Relaxed structures: F-43m ZnS(100) on P43212 SiO2(001)

4 cells of ZnS(100) on 1 of SiO2(001), with [01-1] along [100]; the film is strained by −1.0% and −1.0% in the plane and +1.3% along its normal. The learned potential PET-MAD placed the film on the substrate, for up to three pairs of terminations. DFT then relaxed up to 6 Å on each side of the interface, with the rest of the substrate held and the rest of the film rigid, and the same atoms of each slab alone.

The interface (54 O, 28 S, 27 Si and 28 Zn atoms), relaxed in r2SCAN+rVV10:
137
Lattice="7.5179 0 0 0 7.5179 0 0 0 51.84" pbc="T T F"
O 5.362 2.46 6.79
O 1.408 6.568 7.097
O 4.327 6.55 7.112
Si 0.092 6.738 7.918
Si 3.007 6.715 7.865
Si 6.203 2.048 7.966
O 6.999 0.648 8.195
O 2.707 0.671 8.559
O 6.93 5.551 8.673
O 2.679 5.613 9.07
O 6.626 2.971 9.21
O 2.98 3.033 9.655
Si 6.444 4.473 9.814
Si 2.875 1.45 9.939
Si 3.311 4.554 10.088
O 4.925 4.738 10.245
O 4.233 0.964 10.691
O 1.582 1.106 10.848
O 7.46 4.637 11.038
O 2.582 4.826 11.515
O 6.636 0.861 11.631
Si 0.655 0.649 12.075
Si 5.082 0.899 12.059
Si 1.095 5.084 12.095
O 0.88 6.628 12.496
O 4.783 2.212 12.948
O 4.701 7.082 12.873
O 1.024 1.547 13.343
O 0.942 4.195 13.418
O 4.639 4.649 13.795
Si 1.319 2.858 14.23
Si 4.401 3.117 14.22
Si 4.659 6.199 14.21
O 2.869 2.878 14.645
O 3.323 6.575 15.022
O 5.971 6.494 15.097
O 5.306 2.735 15.492
O 0.436 2.817 15.567
O 0.89 6.638 15.944
Si 6.617 2.44 16.378
Si 2.44 6.617 16.359
Si 6.876 6.876 16.369
O 6.638 0.89 16.794
O 2.817 0.436 17.171
O 2.735 5.306 17.245
O 6.494 5.971 17.641
O 6.575 3.323 17.715
O 2.878 2.869 18.092
Si 2.858 1.319 18.508
Si 3.117 4.401 18.517
Si 6.199 4.659 18.527
O 4.649 4.639 18.942
O 4.195 0.942 19.319
O 1.547 1.024 19.394
O 2.212 4.783 19.789
O 7.082 4.701 19.864
O 6.628 0.88 20.241
Si 0.638 0.648 20.664
Si 5.079 0.921 20.664
Si 0.905 5.085 20.675
O 0.907 6.639 21.082
O 4.842 2.252 21.541
O 4.642 7.14 21.511
O 0.964 1.565 21.937
O 0.98 4.212 22.015
O 4.316 4.674 22.296
Si 4.818 6.128 22.745
Si 1.305 2.864 22.822
Si 4.355 3.143 22.789
O 6.394 5.944 23.114
O 2.855 2.771 23.202
O 3.938 6.668 24.008
O 5.306 2.931 24.083
O 6.59 0.655 24.18
O 0.434 2.884 24.18
O 1.284 6.703 24.272
Si 7.175 6.677 24.332
Si 6.596 2.182 24.718
Si 2.715 6.885 25.052
S 2.82 1.363 25.86
S 6.669 5.56 26.048
O 6.577 2.083 26.332
O 2.826 5.785 26.251
Zn 0.878 1.75 27.195
Zn 4.777 1.743 27.19
Zn 4.589 5.613 27.193
Zn 1.114 5.561 27.305
S 1.02 3.637 28.542
S 4.687 3.684 28.482
S 0.956 7.448 28.634
S 4.751 7.44 28.611
Zn 6.596 3.672 29.847
Zn 2.872 3.674 29.932
Zn 2.858 7.473 29.939
Zn 6.608 7.408 29.98
S 2.858 1.816 31.302
S 6.607 1.815 31.27
S 6.609 5.509 31.282
S 2.854 5.566 31.275
Zn 0.973 1.797 32.642
Zn 4.732 1.797 32.642
Zn 0.973 5.556 32.642
Zn 4.732 5.556 32.642
S 0.973 3.676 34.002
S 4.732 3.676 34.002
S 0.973 7.435 34.002
S 4.732 7.435 34.002
Zn 2.853 3.676 35.362
Zn 6.612 3.676 35.362
Zn 2.853 7.435 35.362
Zn 6.612 7.435 35.362
S 2.853 1.797 36.721
S 6.612 1.797 36.721
S 2.853 5.556 36.721
S 6.612 5.556 36.721
Zn 0.973 1.797 38.081
Zn 4.732 1.797 38.081
Zn 0.973 5.556 38.081
Zn 4.732 5.556 38.081
S 4.729 3.677 39.425
S 0.971 7.436 39.425
S 0.971 3.676 39.452
S 4.73 7.435 39.452
Zn 2.875 3.679 40.797
Zn 6.585 3.679 40.795
Zn 2.826 7.438 40.795
Zn 6.633 7.438 40.797
S 2.85 1.799 42.167
S 6.606 1.8 42.165
S 2.847 5.559 42.165
S 6.609 5.558 42.167
Zn 4.73 1.357 43.451
Zn 0.969 2.238 43.45
Zn 0.971 5.116 43.451
Zn 4.728 5.997 43.45
S 0.969 3.676 45.066
S 4.728 7.435 45.066

The strained slab of F-43m ZnS(100) alone (28 S and 28 Zn atoms), relaxed in r2SCAN+rVV10:
56
Lattice="7.5179 0 0 0 7.5179 0 0 0 33.6" pbc="T T F"
S 2.852 1.794 7.074
S 6.611 5.553 7.075
Zn 1.422 1.797 8.703
Zn 4.279 1.797 8.705
Zn 0.52 5.556 8.706
Zn 5.181 5.556 8.704
S 0.973 3.676 9.995
S 4.731 3.676 9.995
S 0.972 7.435 9.995
S 4.731 7.435 9.995
Zn 2.852 3.699 11.367
Zn 6.611 3.651 11.366
Zn 2.852 7.41 11.366
Zn 6.611 7.458 11.366
S 2.853 1.795 12.714
S 6.611 1.796 12.734
S 2.852 5.555 12.734
S 6.612 5.554 12.714
Zn 0.973 1.795 14.082
Zn 4.732 1.795 14.082
Zn 0.973 5.554 14.082
Zn 4.732 5.554 14.082
S 0.973 3.674 15.441
S 4.732 3.674 15.441
S 0.973 7.433 15.441
S 4.732 7.433 15.441
Zn 2.853 3.674 16.801
Zn 6.612 3.674 16.801
Zn 2.853 7.433 16.801
Zn 6.612 7.433 16.801
S 2.853 1.795 18.161
S 6.612 1.795 18.161
S 2.853 5.554 18.161
S 6.612 5.554 18.161
Zn 0.973 1.795 19.52
Zn 4.732 1.795 19.52
Zn 0.973 5.554 19.52
Zn 4.732 5.554 19.52
S 0.971 3.675 20.891
S 4.729 3.675 20.864
S 0.971 7.434 20.864
S 4.73 7.434 20.891
Zn 2.875 3.677 22.237
Zn 6.585 3.677 22.235
Zn 2.826 7.436 22.235
Zn 6.633 7.436 22.237
S 2.85 1.798 23.606
S 6.606 1.798 23.604
S 2.847 5.557 23.604
S 6.609 5.556 23.606
Zn 4.73 1.355 24.891
Zn 0.969 2.236 24.89
Zn 0.971 5.114 24.891
Zn 4.728 5.995 24.89
S 0.969 3.674 26.506
S 4.727 7.433 26.506

The interface (54 O, 28 S, 27 Si and 28 Zn atoms), relaxed in r2SCAN+rVV10:
137
Lattice="7.5179 0 0 0 7.5179 0 0 0 51.84" pbc="T T F"
O 5.375 6.281 6.692
O 0.592 6.908 7.068
Si 6.454 6.85 7.606
Si 1.914 6.713 7.875
O 6.214 0.906 8.138
O 0.964 2.485 8.095
O 2.803 0.404 8.337
O 2.409 5.284 8.298
Si 7.017 2.239 8.431
O 6.764 6.007 9.02
O 6.081 3.348 9.094
O 3.204 2.929 9.311
Si 2.874 1.401 9.642
Si 3.009 4.482 9.609
Si 6.018 4.818 9.81
O 4.439 5.111 10.02
O 4.156 0.876 10.469
O 1.549 1.097 10.533
O 1.935 4.715 10.781
O 6.809 4.719 11.222
O 6.627 0.901 11.345
Si 0.643 0.648 11.799
Si 5.066 0.898 11.784
Si 0.752 5.071 11.82
O 0.88 6.628 12.223
O 4.701 7.082 12.6
O 4.783 2.212 12.675
O 1.024 1.547 13.07
O 0.942 4.195 13.145
O 4.639 4.649 13.522
Si 4.401 3.117 13.947
Si 4.659 6.199 13.937
Si 1.319 2.858 13.957
O 2.869 2.878 14.372
O 3.323 6.575 14.749
O 5.971 6.494 14.824
O 5.306 2.735 15.219
O 0.436 2.817 15.294
O 0.89 6.638 15.671
Si 6.617 2.44 16.105
Si 2.44 6.617 16.086
Si 6.876 6.876 16.096
O 6.638 0.89 16.521
O 2.817 0.436 16.898
O 2.735 5.306 16.973
O 6.575 3.323 17.442
O 6.494 5.971 17.368
O 2.878 2.869 17.82
Si 2.858 1.319 18.235
Si 3.117 4.401 18.245
Si 6.199 4.659 18.254
O 4.649 4.639 18.67
O 4.195 0.942 19.047
O 1.547 1.024 19.121
O 2.212 4.783 19.517
O 7.082 4.701 19.591
O 6.628 0.88 19.968
Si 0.636 0.626 20.377
Si 5.084 1.035 20.401
Si 0.903 5.074 20.401
O 0.879 6.621 20.817
O 4.806 2.483 21.098
O 4.781 7.352 21.433
O 1.024 1.534 21.628
O 0.952 4.193 21.735
O 4.153 4.908 22.073
Si 4.318 3.332 22.396
Si 1.342 2.837 22.499
Si 4.541 6.361 22.687
O 2.889 2.797 22.898
O 5.356 3.107 23.605
O 5.872 6.036 23.576
O 3.389 7.093 23.563
O 0.447 2.747 23.82
O 0.856 6.779 24.229
Si 6.524 2.373 24.409
O 6.234 0.802 24.492
Si 6.812 6.807 24.653
Si 2.34 7.191 24.808
O 2.301 1.042 25.629
S 2.876 5.511 26.036
O 6.666 6.248 26.183
S 6.757 3.056 26.363
Zn 1.166 1.839 26.94
Zn 4.906 5.983 27.101
Zn 0.889 5.771 27.307
Zn 5.14 2.3 27.73
S 0.978 0.215 28.604
S 4.757 0.304 28.604
S 1.118 3.891 28.651
S 4.808 4.268 28.769
Zn 2.847 0.334 29.976
Zn 6.659 0.298 30.01
Zn 6.78 4.06 30.022
Zn 2.887 4.134 30.068
S 2.922 2.201 31.365
S 6.673 2.175 31.375
S 6.688 5.947 31.376
S 2.914 6.012 31.396
Zn 1.04 2.201 32.738
Zn 4.799 2.201 32.738
Zn 1.04 5.96 32.738
Zn 4.799 5.96 32.738
S 1.04 0.322 34.097
S 4.799 0.322 34.097
S 1.04 4.081 34.097
S 4.799 4.081 34.097
Zn 2.92 0.322 35.457
Zn 6.679 0.322 35.457
Zn 2.92 4.081 35.457
Zn 6.679 4.081 35.457
S 2.92 2.201 36.817
S 6.679 2.201 36.817
S 2.92 5.96 36.817
S 6.679 5.96 36.817
Zn 1.04 2.201 38.176
Zn 4.799 2.201 38.176
Zn 1.04 5.96 38.176
Zn 4.799 5.96 38.176
S 1.038 0.322 39.547
S 4.797 0.322 39.52
S 1.038 4.081 39.52
S 4.797 4.081 39.547
Zn 2.942 0.325 40.893
Zn 6.652 0.325 40.891
Zn 2.893 4.084 40.891
Zn 6.701 4.084 40.893
S 2.914 2.204 42.26
S 6.676 2.204 42.262
S 2.917 5.963 42.262
S 6.673 5.963 42.26
Zn 1.038 1.762 43.547
Zn 4.795 2.643 43.546
Zn 4.797 5.521 43.547
Zn 1.036 6.402 43.546
S 1.036 0.322 45.162
S 4.795 4.08 45.162

The interface (54 O, 28 S, 27 Si and 28 Zn atoms), relaxed in r2SCAN+rVV10:
137
Lattice="7.5179 0 0 0 7.5179 0 0 0 50.4" pbc="T T F"
O 5.375 6.281 6.609
O 0.592 6.908 6.984
Si 6.454 6.85 7.523
Si 1.914 6.713 7.792
O 0.964 2.485 8.012
O 6.214 0.906 8.055
O 2.409 5.284 8.215
O 2.803 0.404 8.254
Si 7.017 2.239 8.348
O 6.764 6.007 8.937
O 6.081 3.348 9.011
O 3.204 2.929 9.228
Si 3.009 4.482 9.526
Si 2.874 1.401 9.559
Si 6.018 4.818 9.727
O 4.439 5.111 9.937
O 4.156 0.876 10.386
O 1.549 1.097 10.45
O 1.935 4.715 10.698
O 6.809 4.719 11.139
O 6.627 0.901 11.262
Si 0.643 0.648 11.715
Si 5.066 0.898 11.701
Si 0.752 5.071 11.737
O 0.88 6.628 12.14
O 4.701 7.082 12.517
O 4.783 2.212 12.592
O 1.024 1.547 12.987
O 0.942 4.195 13.062
O 4.639 4.649 13.439
Si 1.319 2.858 13.874
Si 4.401 3.117 13.864
Si 4.659 6.199 13.854
O 2.869 2.878 14.289
O 5.971 6.494 14.741
O 3.323 6.575 14.666
O 5.306 2.735 15.136
O 0.436 2.817 15.211
O 0.89 6.638 15.588
Si 6.617 2.44 16.022
Si 2.44 6.617 16.003
Si 6.876 6.876 16.013
O 6.638 0.89 16.438
O 2.817 0.436 16.815
O 2.735 5.306 16.89
O 6.494 5.971 17.285
O 6.575 3.323 17.36
O 2.878 2.869 17.736
Si 2.858 1.319 18.152
Si 3.117 4.401 18.162
Si 6.199 4.659 18.171
O 4.649 4.639 18.587
O 4.195 0.942 18.964
O 1.547 1.024 19.038
O 2.212 4.783 19.433
O 7.082 4.701 19.508
O 6.628 0.88 19.885
Si 0.651 0.634 20.315
Si 5.069 0.644 20.269
Si 0.903 5.059 20.321
O 4.66 6.625 20.622
O 0.931 6.618 20.728
O 4.685 1.617 21.506
O 1.104 1.497 21.612
O 0.929 4.144 21.638
O 4.996 4.21 21.856
Si 4.885 5.809 21.997
Si 1.362 2.846 22.488
O 6.233 6.511 22.527
Si 4.488 2.83 22.562
O 2.916 2.98 22.885
O 3.548 6.064 22.924
O 0.451 2.768 23.814
O 1.041 6.191 23.766
Si 2.478 6.827 23.791
O 5.327 2.535 23.917
Si 6.933 6.484 23.996
O 6.819 0.485 24.544
O 2.804 0.628 24.509
Si 6.73 2.086 24.605
O 6.239 5.309 24.771
Zn 3.359 0.818 26.36
Zn 6.958 4.797 26.422
S 7.043 2.592 26.693
S 3.426 2.908 27.032
S 3.689 6.297 27.137
S 7.499 6.689 27.373
Zn 5.27 2.675 28.395
Zn 5.525 6.507 28.541
Zn 1.88 6.376 28.557
Zn 2.027 2.654 28.747
S 5.505 4.536 29.842
S 5.477 0.883 29.885
S 1.753 0.768 29.954
S 1.735 4.545 29.97
Zn 3.64 0.814 31.291
Zn 7.353 0.82 31.261
Zn 3.666 4.562 31.268
Zn 7.334 4.559 31.269
S 3.622 2.688 32.633
S 7.38 2.688 32.633
S 3.622 6.447 32.633
S 7.38 6.447 32.633
Zn 1.742 2.688 33.993
Zn 5.501 2.688 33.993
Zn 1.742 6.447 33.993
Zn 5.501 6.447 33.993
S 1.742 0.809 35.352
S 5.501 0.809 35.352
S 1.742 4.568 35.352
S 5.501 4.568 35.352
Zn 3.622 0.809 36.712
Zn 7.38 0.809 36.712
Zn 3.622 4.568 36.712
Zn 7.38 4.568 36.712
S 3.622 2.688 38.072
S 7.38 2.688 38.072
S 3.622 6.447 38.072
S 7.38 6.447 38.072
Zn 1.742 2.69 39.41
Zn 5.501 2.689 39.43
Zn 1.742 6.448 39.43
Zn 5.501 6.449 39.41
S 1.74 0.825 40.785
S 5.498 0.795 40.786
S 1.739 4.554 40.786
S 5.499 4.584 40.785
Zn 3.619 0.812 42.155
Zn 7.378 0.811 42.154
Zn 3.619 4.57 42.154
Zn 7.378 4.571 42.155
S 3.843 2.691 43.563
S 7.153 2.69 43.559
S 3.394 6.449 43.559
S 0.084 6.45 43.563
Zn 1.738 2.689 43.772
Zn 5.497 6.448 43.772

The strained slab of F-43m ZnS(100) alone (28 S and 28 Zn atoms), relaxed in r2SCAN+rVV10:
56
Lattice="7.5179 0 0 0 7.5179 0 0 0 30.24" pbc="T T F"
Zn 3.63 0.796 6.677
Zn 7.39 4.555 6.677
S 7.39 2.447 6.903
S 3.631 2.905 6.903
S 3.631 6.206 6.903
S 7.39 6.664 6.903
Zn 1.752 2.675 8.308
Zn 5.511 2.675 8.308
Zn 1.752 6.434 8.308
Zn 5.511 6.434 8.308
S 1.765 0.795 9.685
S 5.498 0.795 9.685
S 1.739 4.554 9.685
S 5.524 4.554 9.685
Zn 7.391 0.795 11.034
Zn 3.632 4.554 11.034
Zn 3.632 0.795 11.052
Zn 7.391 4.554 11.052
S 3.631 2.674 12.402
S 7.39 2.674 12.402
S 3.631 6.433 12.402
S 7.39 6.433 12.402
Zn 1.752 2.674 13.761
Zn 5.511 2.674 13.761
Zn 1.752 6.433 13.761
Zn 5.511 6.433 13.761
S 1.752 0.795 15.121
S 5.511 0.795 15.121
S 1.752 4.554 15.121
S 5.511 4.554 15.121
Zn 3.631 0.795 16.48
Zn 7.39 0.795 16.48
Zn 3.631 4.554 16.48
Zn 7.39 4.554 16.48
S 3.631 2.674 17.84
S 7.39 2.674 17.84
S 3.631 6.433 17.84
S 7.39 6.433 17.84
Zn 1.752 2.675 19.178
Zn 5.511 2.675 19.198
Zn 1.752 6.434 19.198
Zn 5.511 6.435 19.178
S 1.75 0.811 20.554
S 5.508 0.781 20.554
S 1.749 4.54 20.554
S 5.508 4.57 20.554
Zn 3.629 0.798 21.923
Zn 7.388 0.797 21.922
Zn 3.629 4.556 21.922
Zn 7.387 4.557 21.923
S 3.852 2.677 23.332
S 7.163 2.676 23.327
S 0.094 6.436 23.332
S 3.404 6.435 23.327
Zn 1.748 2.675 23.541
Zn 5.507 6.434 23.541
